Relaxed structures: TaAt4

The amount of Nb in TaAt4 was varied, by putting it in place of one Ta atom in cells of 40 and 20 atoms. In each cell the atoms and the lattice relaxed.

Nb substituting for Ta in TaAt4 (C2/m), 12.5% Nb, relaxed in HSE06+D3 (VASP):
40
Lattice="-6.4059 7.8549 7.2486 6.4059 7.8549 -7.2486 -7.4191 7.8549 -7.4418" pbc="T T T"
At -2.579 13.795 -12.403
At -2.572 17.622 -12.399
At 1.056 13.693 -9.635
At -2.406 11.779 -8.649
At -2.084 15.705 -8.449
Ta -0.507 10.155 -7.345
Ta -0.507 13.398 -7.345
At -5.828 11.782 -6.339
At -5.829 19.637 -6.337
At 1.09 7.868 -6.229
At -5.52 7.854 -6.144
At -5.518 15.709 -6.147
At 1.393 11.779 -6.041
At -8.983 17.622 -5.153
At -2.067 5.847 -5.055
At -2.069 9.87 -5.05
At -2.069 13.693 -5.056
At -8.979 13.797 -5.149
At -5.353 9.873 -2.383
At -5.352 13.701 -2.387
At -5.35 17.725 -2.391
At 1.56 5.942 -2.293
At 1.564 9.767 -2.289
At -8.802 11.771 -1.39
At -1.901 7.854 -1.295
At -1.899 15.709 -1.298
At -8.509 15.723 -1.213
At -1.591 3.927 -1.103
At -1.59 11.782 -1.105
Ta -6.912 10.15 -0.097
Nb -6.912 13.433 -0.097
Ta 0 1.626 0
Ta 0 6.226 0
Ta 0 9.481 0
Ta 0 14.083 0
At -5.335 7.85 1.007
At -5.023 11.771 1.197
At -8.472 9.873 2.19
At -4.84 5.94 4.961
At -4.847 9.767 4.957

Nb substituting for Ta in TaAt4 (C2/m), 12.5% Nb, relaxed in rVV10 (our DFT code):
40
Lattice="-6.4303 7.9902 7.2432 6.4303 7.9902 -7.2432 -7.2148 7.9902 -7.23" pbc="T T T"
At -2.351 14.029 -12.116
At -2.344 17.931 -12.111
At 1.172 13.936 -9.596
At -2.359 11.982 -8.539
At -2.032 15.975 -8.36
Ta -0.392 10.336 -7.237
Ta -0.392 13.626 -7.237
At 1.26 8.003 -6.105
At -5.57 11.986 -6.108
At -5.571 19.977 -6.104
At -5.249 7.99 -5.93
At 1.575 11.982 -5.934
At -5.247 15.98 -5.932
At -1.961 5.951 -4.869
At -1.958 10.034 -4.874
At -1.956 13.936 -4.877
At -8.772 14.03 -4.865
At -8.776 17.931 -4.87
At 1.558 6.04 -2.365
At 1.562 9.941 -2.36
At -5.258 10.038 -2.354
At -5.254 13.941 -2.361
At -5.257 18.024 -2.356
At -1.967 7.99 -1.298
At -8.781 11.972 -1.289
At -1.966 15.98 -1.3
At -1.645 3.996 -1.122
At -1.644 11.987 -1.126
At -8.474 15.993 -1.125
Ta 0 1.65 0
Ta 0 6.341 0
Ta 0 9.639 0
Ta -6.823 10.323 0.007
Nb -6.823 13.653 0.007
Ta 0 14.332 0
At -5.183 7.985 1.13
At -4.864 11.972 1.302
At -8.387 10.038 2.367
At -4.864 6.039 4.886
At -4.871 9.941 4.881

Nb substituting for Ta in TaAt4 (C2/m), 12.5% Nb, relaxed in r2SCAN+D3(BJ) (our DFT code):
40
Lattice="-6.4114 7.911 7.2147 6.4114 7.911 -7.2147 -7.3009 7.911 -7.2968" pbc="T T T"
At -2.456 13.895 -12.201
At -2.449 17.749 -12.196
At 1.12 13.793 -9.568
At -2.359 11.865 -8.554
At -2.052 15.814 -8.371
Ta -0.445 10.228 -7.256
Ta -0.445 13.5 -7.256
At -5.692 11.868 -6.183
At -5.692 19.779 -6.181
At 1.171 7.928 -6.136
At -5.387 7.91 -6.002
At 1.47 11.865 -5.958
At -5.388 15.822 -6.002
At -8.858 13.896 -4.979
At -8.862 17.749 -4.983
At -2.014 5.891 -4.937
At -2.009 9.939 -4.942
At -2.009 13.793 -4.943
At -5.291 9.943 -2.355
At -5.287 13.802 -2.36
At -5.292 17.85 -2.354
At 1.557 5.985 -2.318
At 1.561 9.838 -2.314
At -1.913 7.911 -1.295
At -8.764 11.848 -1.332
At -1.914 15.821 -1.295
At -8.472 15.839 -1.161
At -1.609 3.957 -1.114
At -1.609 11.868 -1.116
Ta 0 1.641 0
Ta 0 6.27 0
Ta 0 9.552 0
Ta -6.856 10.209 -0.041
Nb -6.856 13.524 -0.041
Ta 0 14.182 0
At -5.249 7.904 1.074
At -4.948 11.848 1.25
At -8.421 9.943 2.273
At -4.844 5.984 4.904
At -4.852 9.838 4.899

Nb substituting for Ta in TaAt4 (C2/m), 25% Nb, relaxed in HSE06+D3 (VASP):
20
Lattice="0 -7.8612 0 -0.4978 3.9306 -7.3587 13.8303 0 0.1755" pbc="T T T"
At 1.084 0 -6.252
At 8.009 -3.921 -6.163
At 1.401 -3.932 -6.051
At 8.313 -0.018 -5.973
At 4.856 -1.914 -4.978
At 4.852 1.923 -4.979
At 11.768 -2.016 -4.895
At 11.764 2.016 -4.896
At 1.565 -5.947 -2.288
At 1.569 -1.915 -2.287
At 8.476 -5.845 -2.205
At 8.481 -2.008 -2.204
At 5.02 -3.949 -1.21
At 11.932 -0.001 -1.133
At 5.324 0.009 -1.02
At 12.248 -3.93 -0.931
Ta 0 -6.236 0
Ta 0 -1.626 0
Ta 6.915 -5.566 0.088
Nb 6.915 -2.291 0.088

Nb substituting for Ta in TaAt4 (C2/m), 25% Nb, relaxed in rVV10 (our DFT code):
20
Lattice="0 -8.0054 0 -0.3886 4.0027 -7.2461 13.6124 0 -0.0184" pbc="T T T"
At 8.068 -3.995 -6.125
At 1.257 0.002 -6.121
At 1.577 -4.002 -5.951
At 8.378 -0.018 -5.966
At 4.861 -1.951 -4.884
At 11.67 -2.048 -4.901
At 4.855 1.959 -4.886
At 11.662 2.05 -4.904
At 1.553 -6.05 -2.364
At 8.363 -5.954 -2.381
At 1.562 -1.953 -2.361
At 8.369 -2.044 -2.378
At 4.846 -4.021 -1.298
At 11.647 0 -1.314
At 11.967 -4.001 -1.143
At 5.156 0.008 -1.139
Ta 0 -6.35 0
Ta 6.806 -5.671 -0.009
Nb 6.806 -2.339 -0.009
Ta 0 -1.653 0

Nb substituting for Ta in TaAt4 (C2/m), 25% Nb, relaxed in r2SCAN+D3(BJ) (our DFT code):
20
Lattice="0 -7.917 0 -0.4402 3.9585 -7.27 13.7007 0 0.0738" pbc="T T T"
At 1.167 0.002 -6.157
At 8.026 -3.949 -6.116
At 1.474 -3.958 -5.975
At 8.322 -0.021 -5.944
At 11.703 -2.026 -4.882
At 4.851 -1.928 -4.912
At 4.845 1.938 -4.911
At 11.697 2.028 -4.884
At 1.557 -5.985 -2.315
At 8.41 -5.886 -2.284
At 8.415 -2.021 -2.285
At 1.563 -1.93 -2.312
At 4.938 -3.98 -1.253
At 11.786 0.001 -1.222
At 5.235 0.009 -1.08
At 12.094 -3.957 -1.039
Ta 0 -6.274 0
Ta 6.85 -5.616 0.037
Nb 6.85 -2.308 0.037
Ta 0 -1.641 0
